Relaxed surfaces of Pd3Pb (Pm-3m)

Miller indices refer to the conventional cell with roughly a = 4.1 Å. A slab's termination, or an adsorbate's site, needn't be the most stable one. Unless it was free, the lattice is the bulk crystal's, which may come from another functional.

A (111) slab (4 Pb and 12 Pd atoms), relaxed in r2SCAN:
16
Lattice="5.7576 0 0 2.8788 4.9862 0 0 0 21.4716" pbc="T T F"
Pb 0 0 7.11
Pd 2.879 0.02 7.299
Pd 1.457 2.483 7.299
Pd 4.301 2.483 7.299
Pd 1.426 0.823 9.571
Pd 4.332 0.823 9.571
Pd 2.879 3.34 9.571
Pb 5.758 3.324 9.572
Pd 5.758 1.646 11.901
Pb 2.879 1.662 11.9
Pd 4.305 4.163 11.901
Pd 7.211 4.163 11.901
Pd 4.336 2.503 14.173
Pd 7.179 2.503 14.173
Pd 5.758 4.966 14.173
Pb 0 0 14.362

A (111) slab with H added as an adsorbate (1 H, 12 Pb and 36 Pd atoms), relaxed in r2SCAN with the first 24 atoms held:
49
Lattice="8.6364 4.9862 0 0 9.9725 0 0 0 21.4716" pbc="T T F"
Pb 0 0 5.86
Pb 2.879 4.986 5.86
Pb 5.758 9.972 5.86
Pd 1.457 2.483 6.049
Pd 4.301 2.483 6.049
Pd 0 5.006 6.049
Pd 5.758 5.006 6.049
Pd 1.422 7.469 6.049
Pd 4.336 7.469 6.049
Pd 7.179 7.469 6.049
Pd 2.879 9.993 6.049
Pd 7.215 12.455 6.049
Pd 1.426 0.823 8.321
Pb 0 3.324 8.322
Pd 2.879 3.34 8.321
Pb 5.758 3.324 8.322
Pd 1.453 5.809 8.321
Pd 4.305 5.809 8.321
Pd 7.211 5.809 8.321
Pd 0 8.326 8.321
Pb 2.879 8.31 8.322
Pd 5.758 8.326 8.321
Pd 4.332 10.796 8.321
Pd 7.183 10.796 8.321
Pb 2.879 1.662 10.651
Pd 1.452 4.162 10.651
Pd 4.312 4.165 10.659
Pd 7.203 4.165 10.659
Pb 0 6.648 10.651
Pd 2.884 6.638 10.659
Pb 5.758 6.648 10.675
Pd 8.631 6.638 10.659
Pd 1.427 9.149 10.651
Pd 4.33 9.142 10.659
Pd 7.185 9.142 10.659
Pd 5.758 11.62 10.651
Pd 1.414 2.505 12.92
Pd 4.341 2.509 12.92
Pd 1.465 7.491 12.92
Pd 2.881 9.945 12.92
Pd 8.634 9.945 12.92
Pd 7.174 12.481 12.92
Pd 5.758 4.987 13.005
Pd 4.319 7.479 13.005
Pd 7.197 7.479 13.005
Pb 2.876 4.984 13.111
Pb 0.003 9.971 13.111
Pb 5.758 9.976 13.111
H 5.758 6.648 13.798

A (111) slab with H added as an adsorbate (1 H, 12 Pb and 36 Pd atoms), relaxed in r2SCAN with the first 24 atoms held:
49
Lattice="8.6364 4.9862 0 0 9.9725 0 0 0 21.4716" pbc="T T F"
Pb 0 0 5.86
Pb 2.879 4.986 5.86
Pb 5.758 9.972 5.86
Pd 1.457 2.483 6.049
Pd 4.301 2.483 6.049
Pd 0 5.006 6.049
Pd 5.758 5.006 6.049
Pd 1.422 7.469 6.049
Pd 4.336 7.469 6.049
Pd 7.179 7.469 6.049
Pd 2.879 9.993 6.049
Pd 7.215 12.455 6.049
Pd 1.426 0.823 8.321
Pb 0 3.324 8.322
Pd 2.879 3.34 8.321
Pb 5.758 3.324 8.322
Pd 1.453 5.809 8.321
Pd 4.305 5.809 8.321
Pd 7.211 5.809 8.321
Pd 0 8.326 8.321
Pb 2.879 8.31 8.322
Pd 5.758 8.326 8.321
Pd 4.332 10.796 8.321
Pd 7.183 10.796 8.321
Pb 5.754 6.646 10.639
Pb 0 6.653 10.639
Pb 2.883 11.632 10.639
Pd 0 1.648 10.672
Pd 1.452 4.162 10.672
Pd 4.303 4.163 10.655
Pd 7.211 4.164 10.655
Pd 2.878 6.632 10.654
Pd 4.333 9.149 10.655
Pd 7.185 9.149 10.672
Pd 1.425 9.15 10.655
Pd 5.758 11.618 10.654
Pd 4.33 2.509 12.919
Pd 5.765 4.969 12.919
Pd 1.459 7.482 12.919
Pd 4.307 7.495 12.919
Pd 2.871 9.955 12.919
Pd 7.178 12.468 12.919
Pd 1.466 2.478 12.984
Pd 0 5.017 12.984
Pd 7.171 7.464 12.984
Pb 2.906 5.002 13.139
Pb 0 9.941 13.139
Pb 5.73 9.989 13.139
H 0 3.324 13.508

A (111) slab with S added as an adsorbate (12 Pb, 36 Pd and 1 S atoms), relaxed in r2SCAN with the first 24 atoms held:
49
Lattice="8.6364 4.9862 0 0 9.9725 0 0 0 21.4716" pbc="T T F"
Pb 0 0 5.86
Pb 2.879 4.986 5.86
Pb 5.758 9.972 5.86
Pd 1.457 2.483 6.049
Pd 4.301 2.483 6.049
Pd 0 5.006 6.049
Pd 5.758 5.006 6.049
Pd 1.422 7.469 6.049
Pd 4.336 7.469 6.049
Pd 7.179 7.469 6.049
Pd 2.879 9.993 6.049
Pd 7.215 12.455 6.049
Pd 1.426 0.823 8.321
Pb 0 3.324 8.322
Pd 2.879 3.34 8.321
Pb 5.758 3.324 8.322
Pd 1.453 5.809 8.321
Pd 4.305 5.809 8.321
Pd 7.211 5.809 8.321
Pd 0 8.326 8.321
Pb 2.879 8.31 8.322
Pd 5.758 8.326 8.321
Pd 4.332 10.796 8.321
Pd 7.183 10.796 8.321
Pd 0 1.654 10.643
Pd 4.311 4.159 10.643
Pd 4.325 9.145 10.643
Pb 2.879 1.662 10.659
Pd 1.442 4.173 10.662
Pb 0 6.648 10.683
Pd 2.865 6.637 10.662
Pb 5.758 6.648 10.659
Pd 1.423 9.135 10.662
Pd 7.194 9.159 10.662
Pd 5.771 11.623 10.662
Pd 7.214 14.122 10.662
Pd 1.421 2.53 12.919
Pd 5.781 4.952 12.919
Pd 4.277 7.476 12.919
Pd 7.215 7.517 12.919
Pd 2.856 9.938 12.919
Pd 4.36 12.463 12.919
Pd 0 4.966 13.044
Pd 1.457 7.489 13.044
Pd 7.18 12.476 13.044
Pb 0 0.055 13.114
Pb 2.927 4.959 13.114
Pb 5.71 9.945 13.114
S 0 6.648 14.672
